Relaxed structures: Cmcm YGe(111) on P4/nmm ZrSiS(001)

3 cells of YGe(111) on 8 of ZrSiS(001), with [11-2] along [100]; the film is strained by +2.7% and +1.3% in the plane and −0.5% along its normal. The learned potential PET-MAD placed the film on the substrate, for up to three pairs of terminations. DFT then relaxed up to 6 Å on each side of the interface, with the rest of the substrate held and the rest of the film rigid, and the same atoms of each slab alone.

The interface (30 Ge, 32 S, 32 Si, 30 Y and 32 Zr atoms), relaxed in r2SCAN+rVV10:
156
Lattice="-7.0876 0 0 -3.5438 -14.1752 0 0 0 43.2" pbc="T T F"
S -8.859 -14.173 7.341
S -5.315 -14.173 7.341
S -8.859 -10.629 7.341
S -5.315 -10.629 7.341
S -5.315 -7.085 7.341
S -1.771 -7.085 7.341
S -5.315 -3.542 7.341
S -1.771 -3.542 7.341
Zr -7.086 -12.402 8.296
Zr -3.542 -12.402 8.296
Zr -7.086 -8.858 8.296
Zr -3.542 -8.858 8.296
Zr -7.086 -5.314 8.296
Zr -3.542 -5.314 8.296
Zr -7.086 -1.77 8.296
Zr -3.542 -1.77 8.296
Si -8.86 -12.403 10.458
Si -5.316 -12.403 10.458
Si -7.09 -10.631 10.458
Si -3.546 -10.631 10.458
Si -8.86 -8.86 10.458
Si -5.316 -8.86 10.458
Si -7.089 -7.087 10.458
Si -3.546 -7.087 10.458
Si -5.316 -5.316 10.458
Si -1.772 -5.316 10.458
Si -7.09 -3.543 10.458
Si -3.546 -3.543 10.458
Si -5.316 -1.772 10.458
Si -1.772 -1.772 10.458
Si -3.546 0.001 10.458
Si -0.002 0.001 10.458
Zr -8.86 -10.631 12.619
Zr -5.316 -10.631 12.619
Zr -5.316 -7.088 12.619
Zr -1.772 -7.088 12.619
Zr -5.316 -3.544 12.619
Zr -1.772 -3.544 12.619
Zr -5.316 0 12.619
Zr -1.772 0 12.619
S -7.088 -12.403 13.503
S -3.544 -12.403 13.503
S -7.088 -8.86 13.503
S -3.544 -8.86 13.503
S -7.088 -5.316 13.503
S -3.544 -5.316 13.503
S -7.088 -1.772 13.503
S -3.544 -1.772 13.503
S -8.86 -10.631 15.486
S -5.316 -10.631 15.486
S -5.316 -7.088 15.486
S -1.772 -7.088 15.486
S -5.316 -3.544 15.486
S -1.772 -3.544 15.486
S -5.316 0 15.486
S -1.772 0 15.486
Zr -7.088 -12.403 16.369
Zr -3.544 -12.403 16.369
Zr -7.088 -8.86 16.369
Zr -3.544 -8.86 16.369
Zr -7.088 -5.316 16.369
Zr -3.544 -5.316 16.369
Zr -7.088 -1.772 16.369
Zr -3.544 -1.772 16.369
Si -8.863 -12.398 18.543
Si -7.094 -10.634 18.534
Si -3.552 -10.622 18.535
Si -8.868 -8.856 18.546
Si -5.317 -8.86 18.547
Si -7.084 -14.17 18.574
Si -3.546 -14.166 18.569
Si -5.316 -12.4 18.552
Si -7.089 -7.09 18.562
Si -3.544 -7.095 18.566
Si -5.314 -5.313 18.573
Si -1.767 -5.323 18.574
Si -7.079 -3.546 18.583
Si -3.543 -3.541 18.588
Si -5.307 -1.772 18.581
Si -1.771 -1.765 18.584
Zr -8.857 -14.138 20.714
Zr -8.888 -10.619 20.668
Zr -5.328 -10.617 20.686
Zr -8.836 -7.134 20.748
Zr -5.345 -7.114 20.701
Zr -1.759 -3.556 20.729
Zr -5.301 -14.116 20.771
Zr -5.287 -3.549 20.808
S -3.516 -5.391 21.595
S -7.081 -1.746 21.573
S -7.127 -12.361 21.652
S -3.53 -12.267 21.711
S -7.089 -8.986 21.661
S -7.09 -5.354 21.717
S -3.521 -1.684 21.735
S -3.613 -8.856 21.82
Y -7.138 -10.952 23.945
Ge -8.442 -8.223 23.939
Ge -4.977 -3.686 23.947
Ge -4.97 -13.283 23.95
Y -3.646 -6.46 24.034
Y -7.201 -1.763 24.182
Y -3.69 -10.302 24.296
Y -3.712 -0.838 24.43
Y -7.261 -5.523 24.487
Ge -9.535 -13.143 24.683
Ge -2.481 -3.617 24.717
Ge -5.964 -8.254 24.766
Ge -6.215 -10.148 26.627
Ge -2.662 -5.417 26.634
Ge -6.159 -0.638 26.665
Y -4.92 -12.846 26.754
Y -8.461 -8.154 26.802
Y -4.939 -3.413 26.776
Y -8.544 -11.932 27.346
Y -4.992 -7.222 27.406
Y -1.48 -2.488 27.394
Ge -3.666 -9.94 27.453
Ge -7.234 -5.201 27.514
Ge -3.673 -0.468 27.479
Ge -3.983 -11.849 29.388
Ge -7.526 -7.124 29.388
Ge -3.983 -2.399 29.388
Y -6.201 -9.834 29.541
Y -2.657 -5.109 29.541
Y -6.201 -0.384 29.541
Y -6.303 -13.628 30.158
Y -2.759 -8.903 30.158
Y -6.303 -4.178 30.158
Ge -8.524 -11.613 30.31
Ge -4.981 -6.888 30.31
Ge -1.437 -2.163 30.31
Ge -8.816 -13.535 32.181
Ge -5.273 -8.81 32.181
Ge -1.729 -4.085 32.181
Y -3.941 -11.519 32.336
Y -7.485 -6.794 32.336
Y -3.941 -2.069 32.336
Y -7.58 -10.601 32.929
Y -4.036 -5.876 32.929
Y -0.492 -1.151 32.929
Ge -6.271 -13.327 33.057
Ge -2.727 -8.602 33.057
Ge -6.271 -3.877 33.057
Y -8.838 -13.231 35.095
Ge -2.959 -10.466 35.102
Y -5.295 -8.506 35.095
Ge -6.503 -5.741 35.102
Y -1.751 -3.781 35.095
Ge -2.959 -1.016 35.102
Y -5.338 -12.412 35.626
Y -8.882 -7.686 35.626
Y -5.338 -2.961 35.626
Ge -7.528 -10.455 35.89
Ge -3.984 -5.73 35.89
Ge -0.44 -1.005 35.89

The strained slab of Cmcm YGe(111) alone (30 Ge and 30 Y atoms), relaxed in r2SCAN+rVV10:
60
Lattice="-7.0876 0 0 -3.5438 -14.1752 0 0 0 25.6" pbc="T T F"
Ge -4.912 -13.007 6.739
Ge -8.455 -8.282 6.739
Ge -4.912 -3.558 6.739
Y -7.141 -11.033 7.025
Y -3.597 -6.309 7.025
Y -7.141 -1.583 7.025
Ge -9.524 -12.994 7.52
Ge -5.98 -8.269 7.519
Ge -2.437 -3.545 7.52
Y -3.648 -10.21 7.582
Y -7.192 -5.485 7.582
Y -3.648 -0.76 7.582
Ge -6.221 -10.151 9.604
Ge -2.677 -5.426 9.604
Ge -6.221 -0.701 9.604
Y -4.912 -12.862 9.707
Y -8.456 -8.137 9.707
Y -4.912 -3.412 9.707
Y -8.551 -11.935 10.302
Y -5.007 -7.21 10.302
Y -1.463 -2.485 10.302
Ge -3.67 -9.905 10.473
Ge -7.214 -5.18 10.473
Ge -3.67 -0.455 10.473
Ge -3.957 -11.848 12.341
Ge -7.501 -7.122 12.341
Ge -3.957 -2.397 12.341
Y -6.176 -9.833 12.495
Y -2.632 -5.108 12.495
Y -6.176 -0.383 12.495
Y -6.278 -13.627 13.111
Y -2.734 -8.902 13.111
Y -6.278 -4.177 13.111
Ge -8.499 -11.612 13.264
Ge -4.955 -6.887 13.264
Ge -1.412 -2.162 13.264
Ge -8.791 -13.533 15.135
Ge -5.248 -8.808 15.135
Ge -1.704 -4.083 15.135
Y -3.916 -11.518 15.29
Y -7.46 -6.793 15.29
Y -3.916 -2.067 15.29
Y -7.555 -10.6 15.883
Y -4.011 -5.875 15.883
Y -0.467 -1.149 15.883
Ge -6.246 -13.326 16.011
Ge -2.702 -8.6 16.011
Ge -6.246 -3.875 16.011
Y -8.813 -13.229 18.048
Y -5.27 -8.504 18.048
Y -1.726 -3.779 18.048
Ge -2.934 -10.465 18.055
Ge -6.478 -5.74 18.055
Ge -2.934 -1.015 18.055
Y -5.313 -12.41 18.58
Y -8.857 -7.685 18.58
Y -5.313 -2.96 18.58
Ge -7.503 -10.454 18.844
Ge -3.959 -5.729 18.844
Ge -0.415 -1.004 18.844
